Relaxed surfaces of TaMo3 (P4/mmm)

Miller indices refer to the conventional cell with roughly a = 3.2 Å, c = 6.4 Å. A slab's termination, or an adsorbate's site, needn't be the most stable one. Unless it was free, the lattice is the bulk crystal's, which may come from another functional.

A (102) slab (21 Mo and 7 Ta atoms), relaxed in r2SCAN:
28
Lattice="3.1821 0 0 0 9.0095 0 0 0 28.4673" pbc="T T F"
Mo 1.591 2.222 7.51
Ta 0 4.514 7.506
Mo 0 0.009 7.616
Mo 1.591 6.797 7.556
Ta 0 2.282 9.732
Mo 1.591 4.544 9.731
Mo 0 6.752 9.72
Mo 1.591 8.997 9.704
Mo 1.591 6.747 11.949
Ta 0 0.012 11.986
Mo 1.591 2.296 12.002
Mo 0 4.527 11.984
Mo 0 2.275 14.234
Mo 1.591 4.501 14.204
Ta 0 6.78 14.234
Mo 1.591 0.049 14.263
Mo 0 0.023 16.483
Mo 1.591 2.254 16.465
Ta 0 4.538 16.481
Mo 1.591 6.812 16.518
Mo 1.591 0.007 18.736
Ta 0 2.269 18.735
Mo 0 6.808 18.747
Mo 1.591 4.563 18.763
Mo 0 4.542 20.851
Mo 1.591 6.763 20.912
Ta 0 0.036 20.961
Mo 1.591 2.328 20.958

A (110) slab (21 Mo and 7 Ta atoms), relaxed in r2SCAN:
28
Lattice="4.5002 0 0 0 6.3771 0 0 0 28.4006" pbc="T T F"
Ta 0 0 7.496
Mo 2.25 1.639 7.511
Mo 2.25 4.738 7.511
Mo 0 3.189 7.585
Ta 2.25 0 9.691
Mo 0 1.625 9.692
Mo 2.25 3.189 9.705
Mo 0 4.752 9.692
Mo 2.25 1.632 11.946
Mo 2.25 4.745 11.946
Ta 0 0 11.953
Mo 0 3.189 11.957
Ta 2.25 0 14.2
Mo 0 1.633 14.2
Mo 2.25 3.189 14.2
Mo 0 4.744 14.2
Ta 0 0 16.448
Mo 0 3.189 16.444
Mo 2.25 1.632 16.455
Mo 2.25 4.745 16.455
Ta 2.25 0 18.709
Mo 0 1.625 18.709
Mo 2.25 3.189 18.695
Mo 0 4.752 18.709
Mo 0 3.189 20.815
Ta 0 0 20.904
Mo 2.25 1.639 20.89
Mo 2.25 4.738 20.89

A (101) slab (30 Mo and 10 Ta atoms), relaxed in r2SCAN:
40
Lattice="3.1821 0 0 0 14.2539 0 0 0 29.1366" pbc="T T F"
Mo 0 2.67 7.703
Mo 1.591 0.795 8.244
Mo 1.591 7.88 8.38
Ta 0 5.79 8.867
Ta 0 12.842 8.903
Mo 1.591 3.564 9.559
Mo 1.591 10.694 9.56
Mo 0 8.571 10.293
Mo 0 1.406 10.374
Mo 1.591 6.454 11.031
Mo 1.591 13.568 11.013
Ta 0 4.293 11.72
Ta 0 11.41 11.702
Mo 1.591 2.121 12.423
Mo 1.591 9.243 12.425
Mo 0 7.147 13.143
Mo 0 14.251 13.174
Mo 1.591 5.039 13.881
Mo 1.591 12.16 13.861
Ta 0 2.865 14.568
Ta 0 9.992 14.568
Mo 1.591 0.691 15.256
Mo 1.591 7.823 15.275
Mo 0 5.732 15.963
Mo 0 12.836 15.993
Mo 1.591 3.609 16.713
Mo 1.591 10.74 16.711
Ta 0 1.436 17.417
Ta 0 8.573 17.434
Mo 1.591 6.415 18.123
Mo 1.591 13.53 18.106
Mo 0 4.323 18.762
Mo 0 11.412 18.844
Mo 1.591 2.165 19.578
Mo 1.591 9.289 19.577
Ta 0 7.141 20.233
Ta 0 14.193 20.27
Mo 1.591 12.104 20.757
Mo 1.591 4.934 20.893
Mo 0 3.06 21.433

A (114) slab (24 Mo and 8 Ta atoms), relaxed in r2SCAN:
32
Lattice="4.5002 0 0 0 11.0306 0 0 0 24.0673" pbc="T T F"
Mo 0 0.861 7.608
Ta 0 3.601 7.616
Mo 0 6.402 7.692
Mo 0 9.126 7.72
Mo 2.25 10.057 8.748
Ta 2.25 1.851 8.761
Mo 2.25 4.63 8.798
Mo 2.25 7.329 8.804
Ta 0 0.057 10.08
Mo 0 2.822 10.095
Mo 0 5.541 10.072
Mo 0 8.298 10.059
Mo 2.25 6.433 11.338
Mo 2.25 0.973 11.396
Mo 2.25 3.696 11.366
Ta 2.25 9.225 11.371
Mo 0 1.856 12.701
Mo 0 4.58 12.671
Ta 0 7.358 12.697
Mo 0 10.151 12.73
Mo 2.25 0.012 13.995
Mo 2.25 2.731 13.972
Ta 2.25 5.496 13.987
Mo 2.25 8.286 14.009
Mo 0 0.923 15.269
Ta 0 3.702 15.306
Mo 0 6.526 15.319
Mo 0 9.255 15.264
Mo 2.25 7.457 16.347
Mo 2.25 10.182 16.375
Ta 2.25 1.952 16.451
Mo 2.25 4.692 16.459

A (212) slab (24 Mo and 8 Ta atoms), relaxed in r2SCAN:
32
Lattice="7.1154 0 0 1.4231 6.9834 0 0 0 24.0274" pbc="T T F"
Ta 5.639 1.681 7.618
Mo 7.785 3.55 7.61
Mo 2.779 5.191 7.695
Mo 4.964 6.875 7.659
Ta 2.839 2.305 8.738
Mo 4.959 4.075 8.75
Mo 0.697 0.528 8.765
Mo 7.097 5.803 8.789
Mo 5 1.147 10.072
Ta 7.136 2.914 10.054
Mo 2.16 4.689 10.056
Mo 4.299 6.416 10.065
Mo 2.143 1.703 11.349
Ta 4.275 3.482 11.348
Mo 6.403 5.262 11.336
Mo 1.431 6.981 11.347
Mo 4.261 0.559 12.68
Mo 6.405 2.278 12.692
Ta 1.417 4.058 12.68
Mo 3.55 5.836 12.678
Mo 1.393 1.124 13.963
Mo 3.532 2.851 13.972
Ta 5.672 4.626 13.973
Mo 7.808 6.393 13.956
Mo 5.711 1.737 15.238
Mo 3.572 0.029 15.262
Mo 0.733 3.465 15.277
Ta 2.853 5.235 15.289
Mo 2.914 2.349 16.332
Mo 0.729 0.665 16.369
Mo 5.022 3.99 16.417
Ta 7.169 5.859 16.41

A (103) slab (42 Mo and 14 Ta atoms), relaxed in r2SCAN:
56
Lattice="3.1821 0 0 0 22.9609 0 0 0 27.2732" pbc="T T F"
Mo 0 1.956 7.674
Mo 1.591 3.92 7.991
Mo 1.591 15.632 8.003
Ta 0 6.208 8.411
Ta 0 17.697 8.367
Mo 1.591 8.38 8.846
Mo 1.591 19.931 8.838
Mo 0 10.532 9.33
Mo 0 22.022 9.287
Mo 1.591 1.311 9.618
Mo 1.591 12.688 9.571
Ta 0 15.011 10.016
Ta 0 3.577 10.191
Mo 1.591 5.792 10.613
Mo 1.591 17.277 10.562
Mo 0 7.935 11.01
Mo 0 19.437 10.988
Mo 1.591 10.129 11.389
Mo 1.591 21.63 11.383
Ta 0 12.377 11.815
Ta 0 0.905 11.898
Mo 1.591 14.602 12.282
Mo 1.591 3.132 12.395
Mo 0 16.783 12.723
Mo 0 5.329 12.821
Mo 1.591 7.505 13.21
Mo 1.591 18.991 13.16
Ta 0 9.731 13.637
Ta 0 21.211 13.637
Mo 1.591 0.471 14.113
Mo 1.591 11.957 14.063
Mo 0 14.133 14.452
Mo 0 2.679 14.55
Mo 1.591 16.329 14.878
Mo 1.591 4.86 14.992
Ta 0 18.556 15.375
Ta 0 7.085 15.458
Mo 1.591 9.333 15.884
Mo 1.591 20.792 15.89
Mo 0 0.025 16.286
Mo 0 11.527 16.264
Mo 1.591 2.184 16.711
Mo 1.591 13.67 16.66
Ta 0 15.885 17.082
Ta 0 4.45 17.257
Mo 1.591 6.774 17.702
Mo 1.591 18.15 17.655
Mo 0 8.93 17.944
Mo 0 20.401 17.987
Mo 1.591 11.081 18.427
Mo 1.591 22.491 18.435
Ta 0 1.764 18.906
Ta 0 13.253 18.862
Mo 1.591 3.83 19.27
Mo 1.591 15.541 19.282
Mo 0 17.506 19.599

A (111) slab (42 Mo and 14 Ta atoms), relaxed in r2SCAN:
56
Lattice="4.5002 0 0 0 13.5249 0 0 0 29.7532" pbc="T T F"
Mo 0 3.103 7.727
Mo 2.25 4.464 8.123
Mo 0 11.285 8.203
Ta 0 6.058 8.596
Ta 2.25 12.811 8.604
Mo 0 0.809 9.096
Mo 2.25 7.565 9.1
Mo 2.25 2.246 9.563
Mo 0 9.043 9.614
Mo 2.25 10.476 10.026
Mo 0 3.746 10.096
Ta 2.25 5.268 10.638
Ta 0 12.029 10.633
Mo 2.25 0.024 11.155
Mo 0 6.803 11.159
Mo 0 1.501 11.697
Mo 2.25 8.261 11.666
Mo 2.25 2.969 12.213
Mo 0 9.737 12.204
Ta 0 4.52 12.777
Ta 2.25 11.274 12.755
Mo 2.25 6.063 13.312
Mo 0 12.818 13.306
Mo 2.25 0.761 13.828
Mo 0 7.533 13.82
Mo 0 2.229 14.335
Mo 2.25 8.996 14.33
Ta 2.25 3.768 14.877
Ta 0 10.53 14.877
Mo 0 5.307 15.419
Mo 2.25 12.065 15.423
Mo 0 0.002 15.933
Mo 2.25 6.774 15.926
Mo 2.25 1.473 16.442
Mo 0 8.242 16.447
Ta 0 3.016 16.976
Ta 2.25 9.786 16.999
Mo 2.25 4.566 17.54
Mo 0 11.323 17.549
Mo 0 6.034 18.057
Mo 2.25 12.8 18.087
Mo 0 0.732 18.595
Mo 2.25 7.512 18.598
Ta 2.25 2.267 19.115
Ta 0 9.032 19.12
Mo 0 3.789 19.657
Mo 2.25 10.584 19.727
Mo 0 12.017 20.139
Mo 2.25 5.289 20.191
Mo 0 6.727 20.657
Mo 2.25 13.495 20.653
Ta 2.25 8.25 21.15
Ta 0 1.478 21.157
Mo 0 9.776 21.55
Mo 2.25 3.071 21.63
Mo 0 4.432 22.027

A (113) slab (42 Mo and 14 Ta atoms), relaxed in r2SCAN:
56
Lattice="4.5002 0 0 0 18.5725 0 0 0 25.7164" pbc="T T F"
Mo 0 2.116 7.751
Mo 0 18.049 8.065
Mo 2.25 8.758 8.154
Ta 2.25 6.009 8.347
Ta 0 15.269 8.356
Mo 2.25 3.169 8.661
Mo 0 12.514 8.736
Mo 2.25 0.505 9.041
Mo 0 9.779 9.126
Mo 0 7.147 9.408
Mo 2.25 16.418 9.384
Ta 0 4.404 9.679
Ta 2.25 13.693 9.75
Mo 0 1.643 10.147
Mo 2.25 10.938 10.052
Mo 0 17.492 10.536
Mo 2.25 8.201 10.551
Mo 2.25 5.517 10.909
Mo 0 14.814 10.917
Ta 2.25 2.76 11.306
Ta 0 12.068 11.287
Mo 0 9.284 11.67
Mo 2.25 18.558 11.67
Mo 0 6.558 12.075
Mo 2.25 15.86 12.086
Mo 0 3.884 12.47
Mo 2.25 13.167 12.469
Ta 0 1.108 12.858
Ta 2.25 10.394 12.858
Mo 2.25 7.622 13.247
Mo 0 16.905 13.246
Mo 2.25 4.929 13.63
Mo 0 14.231 13.641
Mo 2.25 2.231 14.046
Mo 0 11.505 14.047
Ta 0 8.72 14.43
Ta 2.25 18.029 14.41
Mo 0 5.974 14.799
Mo 2.25 15.272 14.808
Mo 0 3.297 15.18
Mo 2.25 12.587 15.165
Mo 0 0.573 15.57
Mo 2.25 9.851 15.664
Ta 2.25 7.095 15.967
Ta 0 16.385 16.038
Mo 2.25 4.37 16.332
Mo 0 13.641 16.308
Mo 0 11.01 16.59
Mo 2.25 1.711 16.676
Mo 0 8.275 16.98
Mo 2.25 17.62 17.055
Ta 0 5.52 17.361
Ta 2.25 14.78 17.369
Mo 2.25 12.03 17.563
Mo 0 2.74 17.652
Mo 0 0.1 17.966
